Relaxed structures: P6/mmm NbAu2(10-10) on F-43m ZnS(110)

8 cells of NbAu2(10-10) on 5 of ZnS(110), with [1-213] along [001]; the film is strained by +1.1% and −0.8% in the plane and +0.1% along its normal. The learned potential PET-MAD placed the film on the substrate, for up to three pairs of terminations. DFT then relaxed up to 6 Å on each side of the interface, with the rest of the substrate held and the rest of the film rigid, and the same atoms of each slab alone.

The interface (48 Au, 24 Nb, 50 S and 50 Zn atoms), relaxed in r2SCAN+rVV10:
172
Lattice="0 5.3705 0 -18.9875 0 0 0 0 43.2" pbc="T T F"
S -15.192 4.121 6.753
S -11.394 4.121 6.753
S -7.597 4.121 6.753
S -3.799 4.121 6.753
S -0.002 4.121 6.753
Zn -17.092 3.067 7.319
Zn -13.294 3.067 7.319
Zn -9.497 3.067 7.319
Zn -5.699 3.067 7.319
Zn -1.902 3.067 7.319
Zn -15.188 5.366 8.694
Zn -11.391 5.366 8.694
Zn -7.593 5.366 8.694
Zn -3.796 5.366 8.694
Zn 0.002 5.366 8.694
S -17.088 1.343 8.795
S -13.29 1.343 8.795
S -9.493 1.343 8.795
S -5.695 1.343 8.795
S -1.898 1.343 8.795
Zn -17.087 2.696 10.701
Zn -13.29 2.696 10.701
Zn -9.493 2.696 10.701
Zn -5.695 2.696 10.701
Zn -1.898 2.696 10.701
S -15.189 4.047 10.652
S -11.391 4.047 10.652
S -7.594 4.047 10.652
S -3.796 4.047 10.652
S 0.001 4.047 10.652
Zn -15.19 0 12.572
Zn -11.393 0 12.572
Zn -7.595 0 12.572
Zn -3.797 0 12.572
Zn 0 0 12.572
S -17.089 1.343 12.572
S -13.291 1.343 12.572
S -9.494 1.343 12.572
S -5.696 1.343 12.572
S -1.899 1.343 12.572
Zn -17.089 2.685 14.471
Zn -13.291 2.685 14.471
Zn -9.494 2.685 14.471
Zn -5.696 2.685 14.471
Zn -1.899 2.685 14.471
S -15.19 4.028 14.471
S -11.393 4.028 14.471
S -7.595 4.028 14.471
S -3.797 4.028 14.471
S 0 4.028 14.471
Zn -15.19 0 16.37
Zn -11.393 0 16.37
Zn -7.595 0 16.37
Zn -3.797 0 16.37
Zn 0 0 16.37
S -17.089 1.343 16.37
S -13.291 1.343 16.37
S -9.494 1.343 16.37
S -5.696 1.343 16.37
S -1.899 1.343 16.37
Zn -17.089 2.685 18.268
Zn -13.291 2.685 18.268
Zn -9.494 2.685 18.268
Zn -5.696 2.685 18.268
Zn -1.899 2.685 18.268
S -15.19 4.028 18.268
S -11.393 4.028 18.268
S -7.595 4.028 18.268
S -3.797 4.028 18.268
S 0 4.028 18.268
Zn -11.422 0.021 20.12
Zn -7.618 0.046 20.123
Zn -3.783 0.034 20.14
S -5.709 1.345 20.142
S -17.081 1.296 20.152
S -13.313 1.328 20.172
S -9.512 1.359 20.156
S -1.888 1.357 20.211
Zn -15.186 5.319 20.234
Zn -0.004 5.344 20.182
Zn -9.434 2.822 21.93
Zn -5.848 2.754 21.952
S -3.854 3.936 21.951
S -11.408 4.039 21.968
Zn -17.11 2.611 22.053
Zn -13.21 2.551 22.145
Zn -1.839 2.69 22.144
S -15.148 3.855 22.113
S -18.936 4.058 22.083
S -7.619 4.225 22.09
S -6.257 1.53 23.919
Zn -4.235 5.009 23.876
Zn -10.824 5.265 23.876
S -13.285 0.905 23.976
S -16.819 1.224 23.968
S -9.582 1.977 24.061
S -1.574 1.736 24.227
Zn -18.943 5.336 24.189
Zn -8.186 4.995 24.346
Zn -15.339 4.309 24.355
Nb -14.843 1.184 25.903
Nb -7.703 2.348 25.867
Nb -5.157 1.027 25.998
Nb -17.325 2.452 26.019
Nb -0.736 3.49 25.976
Nb -10.112 3.658 25.972
Nb -12.425 5.151 26.039
Nb -2.649 5.274 25.953
Au -14.8 3.79 26.85
Au -5.325 3.758 26.866
Au -7.696 5.07 26.94
Au -12.459 2.425 27.043
Au -17.142 5.092 27.049
Au -10.082 1.032 27.114
Au -0.495 1.013 27.233
Au -3.008 2.409 27.165
Au -4.165 0.308 28.532
Au -13.679 0.391 28.503
Au -6.495 1.733 28.468
Au -15.988 1.81 28.493
Au -8.851 3.089 28.499
Au -11.274 4.401 28.546
Au -18.361 3.137 28.56
Au -1.78 4.394 28.559
Nb -18.356 0.4 29.842
Nb -8.88 0.402 29.79
Nb -11.262 1.728 29.792
Nb -1.773 1.731 29.826
Nb -13.631 3.071 29.8
Nb -4.167 3.059 29.823
Nb -15.993 4.449 29.802
Nb -6.516 4.404 29.776
Au -13.632 0.39 31.197
Au -4.138 0.39 31.197
Au -16.005 1.733 31.197
Au -6.512 1.733 31.197
Au -18.379 3.075 31.197
Au -8.885 3.075 31.197
Au -11.258 4.418 31.197
Au -1.765 4.418 31.197
Au -10.072 1.062 32.475
Au -0.579 1.062 32.475
Au -12.446 2.405 32.475
Au -2.952 2.405 32.475
Au -14.819 3.748 32.475
Au -5.325 3.748 32.475
Au -17.193 5.09 32.475
Au -7.699 5.09 32.475
Nb -14.804 1.067 33.87
Nb -5.311 1.067 33.87
Nb -17.178 2.409 33.87
Nb -7.684 2.409 33.87
Nb -10.058 3.752 33.87
Nb -0.564 3.752 33.87
Nb -12.431 5.095 33.87
Nb -2.937 5.095 33.87
Au -10.062 1.06 35.151
Au -0.568 1.06 35.151
Au -12.435 2.403 35.151
Au -2.941 2.403 35.151
Au -14.809 3.746 35.151
Au -5.315 3.746 35.151
Au -17.182 5.088 35.151
Au -7.688 5.088 35.151
Au -13.631 0.394 36.504
Au -4.138 0.394 36.504
Au -16.005 1.737 36.504
Au -6.511 1.737 36.504
Au -18.378 3.079 36.504
Au -8.885 3.079 36.504
Au -11.258 4.422 36.504
Au -1.764 4.422 36.504

The strained slab of P6/mmm NbAu2(10-10) alone (48 Au and 24 Nb atoms), relaxed in r2SCAN+rVV10:
72
Lattice="0 5.3705 0 -18.9875 0 0 0 0 24" pbc="T T F"
Nb -14.844 1.063 6.761
Nb -5.351 1.063 6.761
Nb -17.218 2.406 6.761
Nb -7.724 2.406 6.761
Nb -10.097 3.749 6.761
Nb -0.604 3.749 6.761
Nb -12.471 5.091 6.761
Nb -2.977 5.091 6.761
Au -10.097 1.063 7.644
Au -0.604 1.063 7.644
Au -12.471 2.406 7.644
Au -2.977 2.406 7.644
Au -14.844 3.749 7.644
Au -5.351 3.749 7.644
Au -17.218 5.091 7.644
Au -7.724 5.091 7.644
Au -13.658 0.392 9.22
Au -4.164 0.392 9.22
Au -16.031 1.734 9.22
Au -6.537 1.734 9.22
Au -18.405 3.077 9.22
Au -8.911 3.077 9.22
Au -11.284 4.42 9.22
Au -1.79 4.42 9.22
Nb -18.405 0.392 10.483
Nb -8.912 0.392 10.483
Nb -11.285 1.734 10.483
Nb -1.791 1.734 10.483
Nb -13.659 3.077 10.483
Nb -4.165 3.077 10.483
Nb -16.032 4.419 10.483
Nb -6.538 4.419 10.483
Au -13.66 0.39 11.889
Au -4.166 0.39 11.889
Au -16.033 1.733 11.889
Au -6.539 1.733 11.889
Au -18.407 3.075 11.889
Au -8.913 3.075 11.889
Au -11.286 4.418 11.889
Au -1.792 4.418 11.889
Au -10.1 1.063 13.168
Au -0.607 1.063 13.168
Au -12.474 2.405 13.168
Au -2.98 2.405 13.168
Au -14.847 3.748 13.168
Au -5.353 3.748 13.168
Au -17.221 5.09 13.168
Au -7.727 5.09 13.168
Nb -14.832 1.067 14.563
Nb -5.338 1.067 14.563
Nb -17.206 2.409 14.563
Nb -7.712 2.409 14.563
Nb -10.085 3.752 14.563
Nb -0.592 3.752 14.563
Nb -12.459 5.095 14.563
Nb -2.965 5.095 14.563
Au -10.089 1.06 15.844
Au -0.596 1.06 15.844
Au -12.463 2.403 15.844
Au -2.969 2.403 15.844
Au -14.836 3.746 15.844
Au -5.343 3.746 15.844
Au -17.21 5.088 15.844
Au -7.716 5.088 15.844
Au -13.659 0.394 17.197
Au -4.165 0.394 17.197
Au -16.033 1.737 17.197
Au -6.539 1.737 17.197
Au -18.406 3.079 17.197
Au -8.912 3.079 17.197
Au -11.286 4.422 17.197
Au -1.792 4.422 17.197

The interface (48 Au, 24 Nb, 50 S and 50 Zn atoms), relaxed in r2SCAN+rVV10:
172
Lattice="0 5.3705 0 -18.9875 0 0 0 0 43.2" pbc="T T F"
S -15.192 4.121 6.69
S -11.394 4.121 6.69
S -7.597 4.121 6.69
S -3.799 4.121 6.69
S -0.002 4.121 6.69
Zn -17.092 3.067 7.255
Zn -13.294 3.067 7.255
Zn -9.497 3.067 7.255
Zn -5.699 3.067 7.255
Zn -1.902 3.067 7.255
Zn -15.188 5.366 8.63
Zn -11.391 5.366 8.63
Zn -7.593 5.366 8.63
Zn -3.796 5.366 8.63
Zn 0.002 5.366 8.63
S -17.088 1.343 8.731
S -13.29 1.343 8.731
S -9.493 1.343 8.731
S -5.695 1.343 8.731
S -1.898 1.343 8.731
Zn -17.087 2.696 10.638
Zn -13.29 2.696 10.638
Zn -9.493 2.696 10.638
Zn -5.695 2.696 10.638
Zn -1.898 2.696 10.638
S -15.189 4.047 10.588
S -11.391 4.047 10.588
S -7.594 4.047 10.588
S -3.796 4.047 10.588
S 0.001 4.047 10.588
Zn -15.19 0 12.508
Zn -11.393 0 12.508
Zn -7.595 0 12.508
Zn -3.797 0 12.508
Zn 0 0 12.508
S -17.089 1.343 12.508
S -13.291 1.343 12.508
S -9.494 1.343 12.508
S -5.696 1.343 12.508
S -1.899 1.343 12.508
Zn -17.089 2.685 14.407
Zn -13.291 2.685 14.407
Zn -9.494 2.685 14.407
Zn -5.696 2.685 14.407
Zn -1.899 2.685 14.407
S -15.19 4.028 14.407
S -11.393 4.028 14.407
S -7.595 4.028 14.407
S -3.797 4.028 14.407
S 0 4.028 14.407
Zn -15.19 0 16.306
Zn -11.393 0 16.306
Zn -7.595 0 16.306
Zn -3.797 0 16.306
Zn 0 0 16.306
S -17.089 1.343 16.306
S -13.291 1.343 16.306
S -9.494 1.343 16.306
S -5.696 1.343 16.306
S -1.899 1.343 16.306
Zn -17.089 2.685 18.204
Zn -13.291 2.685 18.204
Zn -9.494 2.685 18.204
Zn -5.696 2.685 18.204
Zn -1.899 2.685 18.204
S -15.19 4.028 18.204
S -11.393 4.028 18.204
S -7.595 4.028 18.204
S -3.797 4.028 18.204
S 0 4.028 18.204
Zn -18.959 0.02 20.119
Zn -15.188 0.01 20.078
S -13.288 1.343 20.113
S -9.507 1.309 20.056
S -1.91 1.328 20.057
S -17.072 1.357 20.079
Zn -11.422 5.355 20.103
Zn -3.777 5.357 20.119
S -5.713 1.317 20.163
Zn -7.644 5.332 20.174
Zn -5.696 2.909 21.805
Zn -1.849 2.68 21.924
S -15.132 4.008 21.934
Zn -9.573 2.62 21.951
Zn -13.246 2.688 22.006
Zn -17.093 2.757 21.972
S -11.407 4.043 21.989
S -0.002 4.028 21.987
S -7.662 3.968 22.136
S -3.778 4.077 22.081
Zn -15.037 0.155 23.649
S -17.107 1.139 23.571
S -9.671 1.15 23.724
S -1.661 1.29 23.727
Zn -3.526 0.057 24.032
S -13.234 1.556 24.086
Zn -11.572 5.208 24.093
Zn -0.059 4.9 24.199
Zn -8.236 4.467 24.398
S -4.958 1.857 25.023
Au -10.357 3.192 25.334
Au -1.051 2.83 25.555
Au -13.12 3.716 25.644
Au -6.152 5.012 25.783
Au -17.786 1.184 25.875
Au -8.356 1.383 25.854
Au -3.606 3.84 25.904
Au -15.605 4.836 25.964
Nb -13.295 0.986 26.904
Nb -1.27 5.11 27.13
Nb -3.764 1.041 27.153
Nb -15.515 2.409 27.244
Nb -6.059 2.492 27.178
Nb -17.931 3.798 27.195
Nb -8.395 3.904 27.207
Nb -10.867 5.115 27.189
Au -10.853 2.413 28.162
Au -1.369 2.417 28.305
Au -13.171 3.787 28.42
Au -17.976 1.069 28.498
Au -8.489 1.11 28.523
Au -6.075 5.147 28.499
Au -3.698 3.788 28.561
Au -15.552 5.124 28.608
Au -11.998 0.481 29.765
Au -2.491 0.469 29.805
Au -14.349 1.811 29.811
Au -4.899 1.768 29.812
Au -16.779 3.073 29.82
Au -7.283 3.129 29.823
Au -9.71 4.385 29.78
Au -0.189 4.395 29.787
Nb -16.771 0.425 31.151
Nb -7.277 0.425 31.151
Nb -9.651 1.768 31.151
Nb -0.157 1.768 31.151
Nb -12.024 3.111 31.151
Nb -2.53 3.111 31.151
Nb -14.398 4.453 31.151
Nb -4.904 4.453 31.151
Au -12.027 0.424 32.486
Au -2.534 0.424 32.486
Au -14.401 1.766 32.486
Au -4.907 1.766 32.486
Au -16.774 3.109 32.486
Au -7.28 3.109 32.486
Au -9.654 4.452 32.486
Au -0.16 4.452 32.486
Au -17.958 1.094 33.793
Au -8.464 1.094 33.793
Au -10.838 2.436 33.793
Au -1.344 2.436 33.793
Au -13.211 3.779 33.793
Au -3.717 3.779 33.793
Au -15.584 5.122 33.793
Au -6.091 5.122 33.793
Nb -13.211 1.094 35.147
Nb -3.717 1.094 35.147
Nb -15.584 2.436 35.147
Nb -6.09 2.436 35.147
Nb -17.958 3.779 35.147
Nb -8.464 3.779 35.147
Nb -10.837 5.122 35.147
Nb -1.343 5.122 35.147
Au -17.96 1.09 36.507
Au -8.466 1.09 36.507
Au -10.84 2.432 36.507
Au -1.346 2.432 36.507
Au -13.213 3.775 36.507
Au -3.72 3.775 36.507
Au -15.587 5.118 36.507
Au -6.093 5.118 36.507

The strained slab of P6/mmm NbAu2(10-10) alone (48 Au and 24 Nb atoms), relaxed in r2SCAN+rVV10:
72
Lattice="0 5.3705 0 -18.9875 0 0 0 0 24" pbc="T T F"
Au -17.984 1.077 6.614
Au -8.491 1.077 6.614
Au -10.864 2.42 6.614
Au -1.37 2.42 6.614
Au -13.237 3.763 6.614
Au -3.744 3.763 6.614
Au -15.611 5.105 6.614
Au -6.117 5.105 6.614
Nb -13.236 1.079 8.007
Nb -3.743 1.079 8.007
Nb -15.61 2.421 8.007
Nb -6.116 2.421 8.007
Nb -17.983 3.764 8.007
Nb -8.489 3.764 8.007
Nb -10.863 5.106 8.007
Nb -1.369 5.106 8.007
Au -17.983 1.079 9.327
Au -8.49 1.079 9.327
Au -10.863 2.422 9.327
Au -1.369 2.422 9.327
Au -13.237 3.764 9.327
Au -3.743 3.764 9.327
Au -15.61 5.107 9.327
Au -6.116 5.107 9.327
Au -12.05 0.407 10.658
Au -2.557 0.407 10.658
Au -14.424 1.75 10.658
Au -4.93 1.75 10.658
Au -16.797 3.093 10.658
Au -7.303 3.093 10.658
Au -9.677 4.435 10.658
Au -0.183 4.435 10.658
Nb -16.797 0.407 12.003
Nb -7.303 0.407 12.003
Nb -9.677 1.75 12.003
Nb -0.183 1.75 12.003
Nb -12.05 3.093 12.003
Nb -2.556 3.093 12.003
Nb -14.424 4.435 12.003
Nb -4.93 4.435 12.003
Au -12.053 0.406 13.338
Au -2.56 0.406 13.338
Au -14.427 1.749 13.338
Au -4.933 1.749 13.338
Au -16.8 3.091 13.338
Au -7.306 3.091 13.338
Au -9.68 4.434 13.338
Au -0.186 4.434 13.338
Au -17.984 1.076 14.646
Au -8.49 1.076 14.646
Au -10.864 2.418 14.646
Au -1.37 2.418 14.646
Au -13.237 3.761 14.646
Au -3.743 3.761 14.646
Au -15.61 5.104 14.646
Au -6.117 5.104 14.646
Nb -13.237 1.076 15.999
Nb -3.743 1.076 15.999
Nb -15.61 2.418 15.999
Nb -6.116 2.418 15.999
Nb -17.983 3.761 15.999
Nb -8.49 3.761 15.999
Nb -10.863 5.104 15.999
Nb -1.369 5.104 15.999
Au -17.986 1.072 17.359
Au -8.492 1.072 17.359
Au -10.866 2.414 17.359
Au -1.372 2.414 17.359
Au -13.239 3.757 17.359
Au -3.745 3.757 17.359
Au -15.613 5.1 17.359
Au -6.119 5.1 17.359

The interface (48 Au, 24 Nb, 50 S and 50 Zn atoms), relaxed in r2SCAN+rVV10:
172
Lattice="0 5.3705 0 -18.9875 0 0 0 0 43.2" pbc="T T F"
S -15.192 4.121 6.75
S -11.394 4.121 6.75
S -7.597 4.121 6.75
S -3.799 4.121 6.75
S -0.002 4.121 6.75
Zn -17.092 3.067 7.316
Zn -13.294 3.067 7.316
Zn -9.497 3.067 7.316
Zn -5.699 3.067 7.316
Zn -1.902 3.067 7.316
Zn -15.188 5.366 8.691
Zn -11.391 5.366 8.691
Zn -7.593 5.366 8.691
Zn -3.796 5.366 8.691
Zn 0.002 5.366 8.691
S -17.088 1.343 8.792
S -13.29 1.343 8.792
S -9.493 1.343 8.792
S -5.695 1.343 8.792
S -1.898 1.343 8.792
S -15.189 4.047 10.649
S -11.391 4.047 10.649
S -7.594 4.047 10.649
S -3.796 4.047 10.649
S 0.001 4.047 10.649
Zn -17.087 2.696 10.698
Zn -13.29 2.696 10.698
Zn -9.493 2.696 10.698
Zn -5.695 2.696 10.698
Zn -1.898 2.696 10.698
Zn -15.19 0 12.569
Zn -11.393 0 12.569
Zn -7.595 0 12.569
Zn -3.797 0 12.569
Zn 0 0 12.569
S -17.089 1.343 12.569
S -13.291 1.343 12.569
S -9.494 1.343 12.569
S -5.696 1.343 12.569
S -1.899 1.343 12.569
Zn -17.089 2.685 14.468
Zn -13.291 2.685 14.468
Zn -9.494 2.685 14.468
Zn -5.696 2.685 14.468
Zn -1.899 2.685 14.468
S -15.19 4.028 14.468
S -11.393 4.028 14.468
S -7.595 4.028 14.468
S -3.797 4.028 14.468
S 0 4.028 14.468
Zn -15.19 0 16.367
Zn -11.393 0 16.367
Zn -7.595 0 16.367
Zn -3.797 0 16.367
Zn 0 0 16.367
S -17.089 1.343 16.367
S -13.291 1.343 16.367
S -9.494 1.343 16.367
S -5.696 1.343 16.367
S -1.899 1.343 16.367
Zn -17.089 2.685 18.265
Zn -13.291 2.685 18.265
Zn -9.494 2.685 18.265
Zn -5.696 2.685 18.265
Zn -1.899 2.685 18.265
S -15.19 4.028 18.265
S -11.393 4.028 18.265
S -7.595 4.028 18.265
S -3.797 4.028 18.265
S 0 4.028 18.265
Zn -7.592 0.019 20.146
Zn -3.766 0.016 20.148
S -13.289 1.305 20.137
S -9.497 1.335 20.149
S -1.868 1.339 20.144
S -17.078 1.35 20.178
S -5.677 1.348 20.151
Zn -18.951 5.349 20.21
Zn -15.204 5.345 20.173
Zn -11.39 5.346 20.187
Zn -13.226 2.617 22.037
Zn -9.517 2.684 22.033
Zn -1.803 2.715 21.994
Zn -5.645 2.806 21.954
S -15.171 3.921 22.041
S -7.596 4.013 22.038
Zn -17.151 2.661 22.127
S -11.384 4.023 22.106
S -3.719 4.077 22.073
S -18.964 4.085 22.168
Zn -15.075 0.137 23.649
Zn -7.504 0.16 23.729
Zn -3.664 0.31 23.754
S -5.617 1.466 23.846
S -17.147 1.145 23.901
S -9.482 1.303 23.88
S -13.198 1.367 23.985
S -1.774 1.537 23.96
Zn -11.345 5.277 24.13
Zn -0.181 5.152 24.389
Au -1.453 3.224 25.8
Au -10.975 3.363 25.947
Au -13.281 4.739 25.976
Au -6.216 0.586 26.082
Au -18.042 1.966 26.143
Au -8.642 1.982 26.101
Au -3.831 4.55 26.105
Au -15.64 0.649 26.197
Au -0.261 5.163 27.274
Au -12.006 1.312 27.421
Au -2.563 1.268 27.387
Au -14.382 2.692 27.406
Au -16.809 3.941 27.446
Au -7.321 3.908 27.424
Au -9.694 5.238 27.405
Au -4.965 2.542 27.462
Nb -12.073 3.956 28.613
Nb -7.348 1.225 28.678
Nb -16.857 1.26 28.726
Nb -9.69 2.579 28.721
Nb -0.234 2.558 28.661
Nb -2.585 3.904 28.657
Nb -14.47 5.322 28.689
Nb -4.986 5.259 28.688
Au -0.224 5.26 30.002
Au -12.096 1.244 30.103
Au -2.592 1.236 30.086
Au -14.466 2.594 30.095
Au -4.959 2.579 30.13
Au -16.838 3.93 30.118
Au -7.335 3.924 30.105
Au -9.718 5.268 30.093
Au -15.654 0.574 31.394
Au -6.161 0.574 31.394
Au -18.028 1.917 31.394
Au -8.534 1.917 31.394
Au -10.908 3.259 31.394
Au -1.414 3.259 31.394
Au -13.281 4.602 31.394
Au -3.787 4.602 31.394
Nb -10.9 0.575 32.743
Nb -1.406 0.575 32.743
Nb -13.274 1.917 32.743
Nb -3.78 1.917 32.743
Nb -15.647 3.26 32.743
Nb -6.153 3.26 32.743
Nb -18.02 4.603 32.743
Nb -8.527 4.603 32.743
Au -15.645 0.576 34.044
Au -6.151 0.576 34.044
Au -18.018 1.919 34.044
Au -8.524 1.919 34.044
Au -10.898 3.261 34.044
Au -1.404 3.261 34.044
Au -13.271 4.604 34.044
Au -3.777 4.604 34.044
Au -12.083 1.252 35.684
Au -2.589 1.252 35.684
Au -14.457 2.595 35.684
Au -4.963 2.595 35.684
Au -16.83 3.937 35.684
Au -7.336 3.937 35.684
Au -9.71 5.28 35.684
Au -0.216 5.28 35.684
Nb -16.826 1.252 36.474
Nb -7.333 1.252 36.474
Nb -9.706 2.594 36.474
Nb -0.212 2.594 36.474
Nb -12.079 3.937 36.474
Nb -2.586 3.937 36.474
Nb -14.453 5.279 36.474
Nb -4.959 5.279 36.474

The strained slab of P6/mmm NbAu2(10-10) alone (48 Au and 24 Nb atoms), relaxed in r2SCAN+rVV10:
72
Lattice="0 5.3705 0 -18.9875 0 0 0 0 24" pbc="T T F"
Au -15.648 0.581 6.812
Au -6.155 0.58 6.812
Au -18.021 1.924 6.812
Au -8.528 1.923 6.812
Au -10.901 3.266 6.812
Au -1.407 3.266 6.813
Au -13.275 4.609 6.812
Au -3.781 4.608 6.812
Au -12.053 1.231 8.127
Au -2.56 1.231 8.127
Au -14.427 2.574 8.127
Au -4.933 2.573 8.127
Au -16.8 3.917 8.127
Au -7.307 3.916 8.127
Au -9.68 5.259 8.127
Au -0.186 5.26 8.127
Nb -16.811 1.237 9.394
Nb -7.318 1.236 9.394
Nb -9.691 2.58 9.394
Nb -0.196 2.58 9.394
Nb -12.065 3.922 9.394
Nb -2.571 3.922 9.395
Nb -14.437 5.265 9.394
Nb -4.944 5.264 9.394
Au -12.064 1.235 10.818
Au -2.57 1.235 10.818
Au -14.437 2.578 10.818
Au -4.943 2.578 10.817
Au -16.811 3.921 10.818
Au -7.317 3.921 10.818
Au -9.69 5.263 10.818
Au -0.197 5.263 10.817
Au -15.629 0.567 12.115
Au -6.136 0.567 12.115
Au -18.003 1.91 12.115
Au -8.509 1.91 12.115
Au -10.882 3.252 12.115
Au -1.389 3.252 12.115
Au -13.256 4.595 12.115
Au -3.762 4.595 12.115
Nb -10.875 0.568 13.464
Nb -1.381 0.568 13.464
Nb -13.248 1.91 13.464
Nb -3.755 1.91 13.464
Nb -15.622 3.253 13.464
Nb -6.128 3.253 13.464
Nb -17.995 4.596 13.464
Nb -8.502 4.596 13.464
Au -15.62 0.569 14.764
Au -6.126 0.569 14.764
Au -17.993 1.912 14.764
Au -8.499 1.912 14.764
Au -10.873 3.254 14.764
Au -1.379 3.254 14.764
Au -13.246 4.597 14.764
Au -3.752 4.597 14.764
Au -12.058 1.245 16.405
Au -2.564 1.245 16.405
Au -14.431 2.588 16.405
Au -4.938 2.588 16.405
Au -16.805 3.93 16.405
Au -7.311 3.93 16.405
Au -9.685 5.273 16.405
Au -0.191 5.273 16.405
Nb -16.801 1.244 17.194
Nb -7.307 1.244 17.194
Nb -9.681 2.587 17.194
Nb -0.187 2.587 17.194
Nb -12.054 3.93 17.194
Nb -2.561 3.93 17.194
Nb -14.428 5.272 17.194
Nb -4.934 5.272 17.194
